Relaxed surfaces of SmErO3 (Pnma)

Miller indices refer to the conventional cell with roughly a = 6.0 Å, b = 8.4 Å, c = 5.7 Å. A slab's termination, or an adsorbate's site, needn't be the most stable one. Unless it was free, the lattice is the bulk crystal's, which may come from another functional.

A (121) slab (16 Er, 48 O and 16 Sm atoms), relaxed in r2SCAN+rVV10 with the first 30 atoms held:
80
Lattice="8.2354 0 0 -0.3893 11.6993 0 0 0 26.7328" pbc="T T F"
Sm 6.3 0.318 11.682
Sm 2.03 0.206 11.795
O 6.186 8.089 11.825
Er 0.195 3.023 11.904
Er 4.312 3.023 11.904
Er 0 8.873 11.904
Er 4.118 8.873 11.904
Sm 6.594 5.84 12.013
O 2.049 9.656 11.983
Sm 2.324 5.728 12.127
O 2.263 3.111 12.687
O 4.572 5.098 12.764
O 8.033 1.131 12.946
O 0.592 7.001 12.926
O 4.952 10.562 13.154
O 7.596 4.291 13.579
O 4.904 2.022 13.787
O 3.72 7.852 13.807
O 2.439 0.043 14.046
O -0.26 9.755 13.969
Sm 1.988 9.125 14.606
O 2.263 5.197 14.75
Sm 5.953 9.013 14.72
Er 0.389 0.131 14.829
Er 4.507 0.131 14.829
Er 0.195 5.98 14.829
Er 4.312 5.98 14.829
Sm 2.671 2.948 14.938
O 6.362 6.764 14.908
Sm 6.637 2.836 15.051
O 7.126 10.152 7.917
O 4.052 2.265 8.154
O 8.06 3.751 8.248
O 2.111 5.526 8.248
O 4.149 8.062 8.204
Sm 2.115 3.269 8.823
Er 0.145 0.016 8.966
Er 4.313 0.308 9.024
Sm 6.075 3.181 8.987
Er 0.12 5.81 8.994
O 1.929 11.099 9.018
Er 3.989 6.108 9.07
Sm 6.156 8.762 9.146
Sm 2.312 8.911 9.217
O 6.416 0.947 9.335
O 6.16 5.82 9.51
O 0.243 7.95 9.743
O 4.531 10.086 10.106
O 1.075 1.782 10.249
O 3.584 4.255 10.237
O 3.198 7.253 10.704
O 0.501 4.993 10.91
O 7.713 10.772 10.863
O 4.051 1.001 11.034
O 6.36 3.072 11.197
O 6.577 0.081 15.536
O 0.651 2.153 15.699
O 3.811 9.86 15.823
O 4.834 4.081 15.87
O 1.114 7.601 16.028
O 3.627 1.372 16.483
O 0.728 10.598 16.496
O 8.017 4.767 16.627
O 4.069 6.903 16.989
O 6.388 9.033 17.223
O 6.521 2.207 17.398
Sm 2.001 5.943 17.516
Sm 6.392 6.091 17.587
Er 0.389 2.846 17.709
O 2.383 3.754 17.715
Er 0.323 8.745 17.663
Er 4.193 9.043 17.739
Sm 6.473 11.672 17.746
Er 4.557 3.138 17.767
Sm 2.197 11.584 17.91
O 0.163 6.791 18.529
O 2.201 9.327 18.484
O 4.487 11.102 18.485
O 0.65 0.889 18.579
O 5.422 4.701 18.816

A (100) slab (8 Er, 24 O and 8 Sm atoms), relaxed in r2SCAN+rVV10:
40
Lattice="5.684 0 0 0 8.3188 0 0 0 26.6821" pbc="T T F"
O 0.749 4.301 8.129
O 0.749 8.177 8.129
O 3.568 6.239 8.47
Sm 0.125 2.08 8.771
Er 2.753 4.276 8.943
Er 2.753 8.202 8.943
Sm 0.002 6.239 9.069
O 2.282 2.08 9.168
O 4.511 0.658 10.1
O 4.511 3.501 10.1
O 1.883 4.752 10.781
O 1.883 7.726 10.781
O 4.926 6.239 11.389
Sm 3.071 2.08 11.489
Er 0.034 4.193 11.825
Er 0.034 8.285 11.825
O 0.825 2.08 12.118
Sm 2.777 6.239 12.282
O 4.017 0.626 13.047
O 4.017 3.533 13.047
O 1.175 4.786 13.635
O 1.175 7.692 13.635
Sm 5.619 2.08 14.4
O 3.667 6.239 14.564
Er 2.876 0.034 14.857
Er 2.876 4.126 14.857
Sm 0.229 6.239 15.193
O 2.084 2.08 15.293
O 4.725 0.593 15.901
O 4.725 3.567 15.901
O 1.669 4.818 16.582
O 1.669 7.66 16.582
O 5.124 6.239 17.514
Sm 2.844 2.08 17.613
Er 5.595 0.117 17.739
Er 5.595 4.043 17.739
Sm 2.967 6.239 17.911
O 0.726 2.08 18.212
O 3.591 0.141 18.553
O 3.591 4.018 18.553

A (001) slab (16 Er, 48 O and 16 Sm atoms), relaxed in r2SCAN+rVV10:
80
Lattice="10.2331 0 0 3.292 9.6891 0 0 0 26.1249" pbc="T T F"
O 2.023 0.728 7.867
O 9.038 1.648 7.899
O 2.187 4.072 7.899
O 5.119 6.594 8.182
O 8.998 9.373 8.182
O 8.02 6.642 8.571
Sm 6.603 8.62 8.553
Er 0.057 0.044 8.654
Sm 6.92 1.508 8.699
Er 3.304 2.37 8.654
Sm 3.001 6.031 8.699
Er 6.562 5.118 8.841
Er 9.932 7.532 8.841
O 5.339 3.211 8.94
Sm 10.396 3.325 8.902
O 12.131 8.076 8.94
O 8.266 3.745 9.811
O 10.683 5.477 9.811
O 3.8 0.674 10.059
O 4.795 8.717 10.059
O 10.129 1.312 10.407
O 2.155 2.93 10.407
O 7.121 0.859 10.794
O 3.551 5.632 10.794
O 6.429 5.63 10.864
O 9.49 7.823 10.864
Sm 8.68 5.721 11.393
Sm 1.922 0.869 11.455
Er 8.568 2.405 11.6
Er 1.622 4.76 11.6
Er 5.06 7.2 11.587
Er 8.443 9.624 11.587
Sm 4.916 3.896 11.787
Sm 11.618 8.697 11.787
O 9.968 3.923 12.397
O 6.579 8.653 12.366
O 6.926 3.352 12.723
O 11.486 6.619 12.723
O 4.691 1.732 12.791
O 3.506 8.214 12.791
O 8.739 0.939 13.227
O 2.954 4.127 13.227
O 5.165 5.782 13.348
O 9.752 9.068 13.348
O 8.31 6.236 13.635
O 1.468 1.503 13.705
Sm 6.686 1.504 14.238
Sm 3.08 6.252 14.238
Er 3.39 2.341 14.449
Er 3.349 9.642 14.449
Er 6.803 4.799 14.462
Er 10.156 7.201 14.462
Sm 6.955 8.128 14.597
Sm 10.419 3.292 14.684
O 8.171 3.215 15.197
O 11.216 5.396 15.197
O 5.299 3.206 15.262
O 12.148 8.113 15.262
O 3.894 0.503 15.637
O 4.926 8.573 15.637
O 6.553 6.279 16.014
O 8.835 7.913 16.014
O 9.992 1.324 16.221
O 2.187 3.064 16.221
Sm 1.898 0.902 17.125
O 7.084 0.777 17.154
Er 8.299 2.686 17.223
Er 11.675 5.105 17.223
O 3.641 5.641 17.154
Sm 4.753 3.608 17.364
Er 5.088 7.309 17.394
Sm 11.943 8.758 17.364
Er 8.331 9.632 17.394
O 9.77 4.199 17.489
Sm 8.343 6.19 17.527
O 6.867 4.159 17.898
O 10.741 6.935 17.898
O 3.917 1.648 18.14
O 3.835 8.919 18.14
O 7.049 7.996 18.191

A (021) slab (16 Er, 48 O and 16 Sm atoms), relaxed in r2SCAN+rVV10:
80
Lattice="5.9594 0 0 0 14.0867 0 0 0 29.6289" pbc="T T F"
O 5.658 3.071 8.048
O 1.365 13.578 8.454
O 4.447 13.306 8.633
Sm 5.801 1.057 8.874
O 1.681 10.405 8.899
Er 0.092 11.93 8.889
Er 0.07 4.673 9.242
Sm 0.447 8.523 9.183
O 2.496 7.655 9.465
O 4.996 10.158 9.767
O 5.472 6.678 10.126
Sm 2.82 13.371 10.119
O 1.77 4.387 10.415
Er 3.006 9.678 10.415
O 1.381 1.307 10.661
O 4.337 0.96 10.829
O 4.736 4.077 10.782
Er 3.048 2.693 10.937
Sm 3.254 6.18 10.889
O 0.45 12.553 10.977
O 1.039 9.045 11.498
O 3.36 11.526 11.657
O 3.952 8.388 12.065
Sm 5.605 10.812 12.092
Er 0.062 0.361 12.157
Er 5.895 7.343 12.333
Sm 0.325 3.994 12.551
O 1.799 6.163 12.657
O 2.589 3.127 12.966
O 4.841 5.617 13.166
O 1.757 13.947 13.489
O 5.534 2.145 13.582
Er 2.933 12.104 13.73
O 4.748 13.413 13.672
Sm 2.594 8.621 13.897
O 1.135 10.837 13.883
Sm 3.346 1.34 14.246
Er 2.963 5.014 14.163
O 0.32 7.998 14.372
O 4.028 10.351 14.474
O 1.048 4.55 15.155
O 3.299 6.903 15.257
Sm 0.367 13.56 15.383
Er 5.942 9.887 15.466
O 4.115 4.064 15.746
Sm 5.574 6.279 15.732
Er 5.913 2.796 15.899
O 1.768 1.488 15.957
O 2.554 12.755 16.047
O 4.737 0.954 16.14
O 1.861 9.284 16.463
O 5.569 11.773 16.663
O 4.778 8.737 16.971
Sm 3.305 10.906 17.078
Er 2.915 7.557 17.296
Er 3.041 0.453 17.472
Sm 2.626 4.089 17.537
O 0.973 6.513 17.564
O 0.38 3.375 17.972
O 4.018 5.855 18.131
O 3.43 2.348 18.652
Sm 0.274 8.72 18.739
Er 0.068 12.207 18.692
O 1.757 10.823 18.847
O 1.357 13.941 18.8
O 4.36 13.593 18.968
Er 0.026 5.223 19.214
O 4.749 10.514 19.214
Sm 5.8 1.53 19.51
O 2.492 8.223 19.502
O 2.017 4.743 19.862
O 5.476 7.245 20.164
Sm 3.427 6.378 20.446
Er 3.049 10.227 20.387
Er 3.072 2.97 20.74
O 4.661 4.496 20.73
Sm 2.821 13.843 20.755
O 1.468 1.594 20.996
O 4.345 1.323 21.175
O 2.679 11.83 21.58

A (100) slab (12 Er, 36 O and 12 Sm atoms), relaxed in r2SCAN+rVV10 with the first 24 atoms held:
60
Lattice="5.684 0 0 0 8.3188 0 0 0 32.6414" pbc="T T F"
O 3.911 0.613 12.993
O 3.911 3.547 12.993
O 1.069 4.772 13.689
O 1.069 7.706 13.689
O 3.635 6.239 14.434
Sm 5.574 2.08 14.493
Er 2.842 0 14.831
Er 2.842 4.159 14.831
O 2.049 2.08 15.228
Sm 0.11 6.239 15.169
O 4.615 0.613 15.972
O 4.615 3.547 15.972
O 1.773 4.772 16.669
O 1.773 7.706 16.669
O 4.892 6.239 17.413
Sm 2.952 2.08 17.473
Er 0 0 17.811
Er 0 4.159 17.811
Sm 2.732 6.239 18.148
O 0.793 2.08 18.208
O 3.911 0.613 18.952
O 3.911 3.547 18.952
O 1.069 4.772 19.649
O 1.069 7.706 19.649
O 0.686 4.304 8.116
O 0.686 8.174 8.116
O 3.501 6.239 8.479
Sm 0.058 2.08 8.754
Er 2.689 4.271 8.93
Er 2.689 8.207 8.93
Sm 5.624 6.239 9.069
O 2.216 2.08 9.15
O 4.454 0.656 10.088
O 4.454 3.504 10.088
O 1.813 4.735 10.772
O 1.813 7.743 10.772
O 4.878 6.239 11.38
Sm 2.989 2.08 11.475
Er 5.65 4.174 11.834
Er 5.65 8.305 11.834
O 0.748 2.08 12.145
Sm 2.735 6.239 12.22
Sm 5.577 2.08 20.421
O 3.59 6.239 20.497
Er 2.808 0.014 20.807
Er 2.808 4.145 20.807
Sm 0.147 6.239 21.166
O 2.036 2.08 21.262
O 4.655 0.575 21.869
O 4.655 3.584 21.869
O 1.612 4.815 22.554
O 1.612 7.663 22.554
O 5.058 6.239 23.491
Sm 2.782 2.08 23.572
Er 5.531 0.112 23.711
Er 5.531 4.048 23.711
Sm 2.9 6.239 23.887
O 0.659 2.08 24.162
O 3.528 0.145 24.525
O 3.528 4.014 24.525

A (121) slab (24 Er, 72 O and 24 Sm atoms), relaxed in r2SCAN+rVV10 with the first 40 atoms held:
120
Lattice="8.2354 0 0 -0.3893 11.6993 0 0 0 32.5821" pbc="T T F"
O 7.596 4.291 13.579
O 4.904 2.022 13.787
O 3.72 7.852 13.807
O 2.439 0.043 14.046
O -0.26 9.755 13.969
Sm 1.988 9.125 14.606
O 2.263 5.197 14.75
Sm 5.953 9.013 14.72
Er 0.389 0.131 14.829
Er 4.507 0.131 14.829
Er 0.195 5.98 14.829
Er 4.312 5.98 14.829
Sm 2.671 2.948 14.938
O 6.362 6.764 14.908
Sm 6.637 2.836 15.051
O 6.575 0.219 15.611
O 0.649 2.206 15.688
O 4.904 4.109 15.85
O 3.72 9.939 15.87
O 1.029 7.67 16.078
O 3.673 1.399 16.504
O 8.033 4.96 16.732
O 0.592 10.83 16.712
O 4.053 6.863 16.894
O 6.362 8.85 16.971
Sm 6.3 6.233 17.531
Sm 2.03 6.121 17.644
O 6.575 2.305 17.674
Er 0.389 3.088 17.753
Er 4.507 3.088 17.753
O 2.439 3.872 17.832
Er 0.195 8.938 17.753
Er 4.312 8.938 17.753
Sm 6.984 0.056 17.862
Sm 2.324 11.643 17.976
O 2.263 9.026 18.536
O 4.572 11.013 18.613
O 0.981 1.217 18.775
O -0.203 7.047 18.795
O 5.341 4.778 19.003
O 7.068 10.23 7.891
O 4.077 2.285 8.169
O 8.095 3.727 8.23
O 2.137 5.513 8.224
O 4.125 8.117 8.281
Sm 2.134 3.278 8.832
Er 0.128 0.05 8.951
Er 4.338 0.331 9.035
Sm 6.087 3.231 8.977
Er 0.144 5.801 8.955
Er 3.978 6.133 9.092
Sm 6.157 8.798 9.132
O 1.934 11.152 9.068
Sm 2.286 8.947 9.329
O 6.432 1.002 9.395
O 6.161 5.75 9.415
O 0.224 7.945 9.696
O 4.629 10.167 10.185
O 1.083 1.787 10.258
O 3.554 4.284 10.281
O 3.198 7.231 10.749
O 7.704 10.747 10.83
O 0.524 4.971 10.875
O 4.049 1.028 11.049
O 6.352 3.251 11.208
Sm 2 0.187 11.726
Sm 6.28 0.248 11.67
O 6.175 7.998 11.686
O 2.043 9.611 11.777
Er 0.211 2.999 11.897
Er 4.3 3.052 11.938
Sm 6.591 5.704 11.916
Er -0.035 8.803 11.86
Er 4.169 8.864 11.929
Sm 2.335 5.671 12.165
O 2.244 3.158 12.721
O 4.585 5.112 12.81
O 8.031 1.112 12.916
O 0.599 7.015 12.928
O 4.945 10.52 13.19
O 7.603 10.248 19.392
O 4.102 2.054 19.655
O 4.906 7.957 19.666
O 0.117 3.956 19.772
O 2.458 5.911 19.861
Sm 2.367 3.398 20.417
Er 0.402 6.017 20.644
Er 0.533 0.205 20.653
Er 4.736 0.266 20.722
Sm 6.346 3.365 20.666
Er 4.491 6.07 20.685
O 2.269 11.157 20.805
O 6.762 1.071 20.896
Sm 6.658 8.821 20.912
Sm 2.702 8.882 20.856
O 6.585 5.818 21.374
O 0.652 8.04 21.533
O 4.177 4.098 21.707
O 1.504 1.838 21.833
O 4.844 10.021 21.752
O 1.147 4.784 22.301
O 3.619 7.282 22.324
O -0.317 10.601 22.397
O 4.477 1.124 22.886
O 6.776 3.319 23.167
O 6.505 8.067 23.187
Sm 2.416 0.122 23.253
Sm 6.781 0.271 23.45
Er 0.723 2.936 23.491
Er 0.364 8.738 23.547
O 2.378 9.616 23.514
Er 4.557 3.268 23.627
Sm 6.85 5.838 23.605
Er 4.573 9.019 23.631
Sm 2.567 5.791 23.75
O 0.577 0.952 24.301
O 2.565 3.556 24.358
O 4.842 5.341 24.352
O 0.624 6.784 24.413
O 5.48 10.538 24.691
